Relaxed surfaces of Mg6GeO8 (Fm-3m)

Miller indices refer to the conventional cell with roughly a = 8.5 Å. A slab's termination, or an adsorbate's site, needn't be the most stable one. Unless it was free, the lattice is the bulk crystal's, which may come from another functional.

A (100) slab (2 Ge, 12 Mg and 16 O atoms), relaxed in r2SCAN:
30
Lattice="5.9301 0 0 0 5.9301 0 0 0 22.7064" pbc="T T F"
O 0 2.965 7.049
Mg 4.893 1.511 7.174
Mg 1.037 4.42 7.174
O 0 0 7.271
O 4.516 1.356 9.134
O 1.414 4.574 9.134
Ge 0 0 9.201
Mg 0 2.965 9.174
O 1.337 1.298 9.323
O 4.593 4.632 9.323
Mg 2.965 0 9.369
O 0 0 11.157
O 0 2.965 11.307
O 2.965 0 11.399
Mg 1.472 1.472 11.353
Mg 4.437 1.493 11.353
Mg 1.493 4.438 11.353
Mg 4.458 4.458 11.353
O 2.965 2.965 11.549
Mg 0 2.965 13.338
O 4.302 1.667 13.383
O 1.628 4.263 13.383
Mg 2.965 0 13.532
Ge 2.965 2.965 13.505
O 1.551 1.609 13.573
O 4.379 4.321 13.573
O 2.965 2.965 15.435
Mg 1.928 1.454 15.533
Mg 4.003 4.476 15.533
O 2.965 0 15.657

A (100) slab with H2O added as an adsorbate (2 Ge, 2 H, 12 Mg and 17 O atoms), relaxed in r2SCAN with the first 19 atoms held:
33
Lattice="5.9301 0 0 0 5.9301 0 0 0 22.7064" pbc="T T F"
O 0 2.965 5.799
Mg 4.893 1.511 5.924
Mg 1.037 4.42 5.924
O 0 0 6.021
O 4.516 1.356 7.884
Mg 0 2.965 7.924
O 1.414 4.574 7.884
Ge 0 0 7.951
Mg 2.965 0 8.119
O 1.337 1.298 8.073
O 4.593 4.632 8.073
O 0 0 9.907
O 2.965 0 10.149
Mg 1.472 1.472 10.103
Mg 4.437 1.493 10.103
O 0 2.965 10.057
Mg 1.493 4.438 10.103
Mg 4.458 4.458 10.103
O 2.965 2.965 10.299
O 4.353 1.634 12.149
Mg -0.001 2.966 12.064
O 1.579 4.296 12.148
O 1.572 1.636 12.274
Ge 2.964 2.964 12.278
O 4.357 4.294 12.273
Mg 2.968 5.929 12.266
H 5.337 0.51 13.439
H 0.603 5.409 13.447
O 0 5.925 14.049
O 2.963 2.965 14.165
O 2.963 0.002 14.284
Mg 1.847 1.417 14.299
Mg 4.075 4.514 14.296

A (100) slab with H2O added as an adsorbate (2 Ge, 2 H, 12 Mg and 17 O atoms), relaxed in r2SCAN with the first 19 atoms held:
33
Lattice="5.9301 0 0 0 5.9301 0 0 0 22.7064" pbc="T T F"
O 0 2.965 5.799
Mg 4.893 1.511 5.924
Mg 1.037 4.42 5.924
O 0 0 6.021
O 4.516 1.356 7.884
Mg 0 2.965 7.924
O 1.414 4.574 7.884
Ge 0 0 7.951
Mg 2.965 0 8.119
O 1.337 1.298 8.073
O 4.593 4.632 8.073
O 0 0 9.907
O 2.965 0 10.149
Mg 1.472 1.472 10.103
Mg 4.437 1.493 10.103
O 0 2.965 10.057
Mg 1.493 4.438 10.103
Mg 4.458 4.458 10.103
O 2.965 2.965 10.299
O 4.36 1.598 12.103
Mg 3.128 0.038 12.238
O 1.598 1.589 12.199
Ge 3.02 2.864 12.234
O 1.561 4.29 12.167
O 4.303 4.283 12.243
Mg 5.893 2.903 12.279
H 1.644 4.709 13.066
O 2.911 2.859 14.078
Mg 1.721 1.41 14.227
O 2.688 5.692 14.199
Mg 4.097 4.299 14.31
O 0.004 3.173 14.4
H 0.802 3.682 14.607

A (100) slab with H2O added as an adsorbate (2 Ge, 2 H, 12 Mg and 17 O atoms), relaxed in r2SCAN with the first 19 atoms held:
33
Lattice="5.9301 0 0 0 5.9301 0 0 0 22.7064" pbc="T T F"
O 0 2.965 5.799
Mg 4.893 1.511 5.924
Mg 1.037 4.42 5.924
O 0 0 6.021
O 4.516 1.356 7.884
Mg 0 2.965 7.924
O 1.414 4.574 7.884
Ge 0 0 7.951
Mg 2.965 0 8.119
O 1.337 1.298 8.073
O 4.593 4.632 8.073
O 0 0 9.907
O 2.965 0 10.149
Mg 1.472 1.472 10.103
Mg 4.437 1.493 10.103
O 0 2.965 10.057
Mg 1.493 4.438 10.103
Mg 4.458 4.458 10.103
O 2.965 2.965 10.299
O 4.361 1.628 12.12
Mg 5.911 2.945 12.132
Mg 3.172 0.046 12.161
O 1.51 1.532 12.177
O 1.547 4.329 12.174
Ge 2.936 2.898 12.338
O 4.35 4.333 12.285
Mg 0.88 5.84 13.359
O 2.981 2.871 14.127
O 2.721 0.08 14.18
H 2.908 1.03 14.382
Mg 3.937 4.492 14.388
O 5.696 5.147 14.802
H 0.291 5.006 15.59

A (100) slab with NH3 added as an adsorbate (2 Ge, 3 H, 12 Mg, 1 N and 16 O atoms), relaxed in r2SCAN with the first 19 atoms held:
34
Lattice="5.9301 0 0 0 5.9301 0 0 0 22.7064" pbc="T T F"
O 0 2.965 5.799
Mg 4.893 1.511 5.924
Mg 1.037 4.42 5.924
O 0 0 6.021
O 4.516 1.356 7.884
Mg 0 2.965 7.924
O 1.414 4.574 7.884
Ge 0 0 7.951
Mg 2.965 0 8.119
O 1.337 1.298 8.073
O 4.593 4.632 8.073
O 0 0 9.907
O 2.965 0 10.149
Mg 1.472 1.472 10.103
Mg 4.437 1.493 10.103
O 0 2.965 10.057
Mg 1.493 4.438 10.103
Mg 4.458 4.458 10.103
O 2.965 2.965 10.299
O 4.322 1.65 12.143
Mg 0.006 2.981 12.089
O 1.622 4.262 12.137
O 1.57 1.639 12.347
Ge 3 2.988 12.255
O 4.368 4.341 12.264
Mg 2.909 5.914 12.271
H 5.67 0.299 13.783
O 3.115 2.986 14.184
Mg 2.017 1.529 14.301
Mg 4.113 4.563 14.292
O 2.788 5.833 14.384
H 0.993 5.397 14.541
N 5.912 5.67 14.61
H 5.737 0.303 15.437
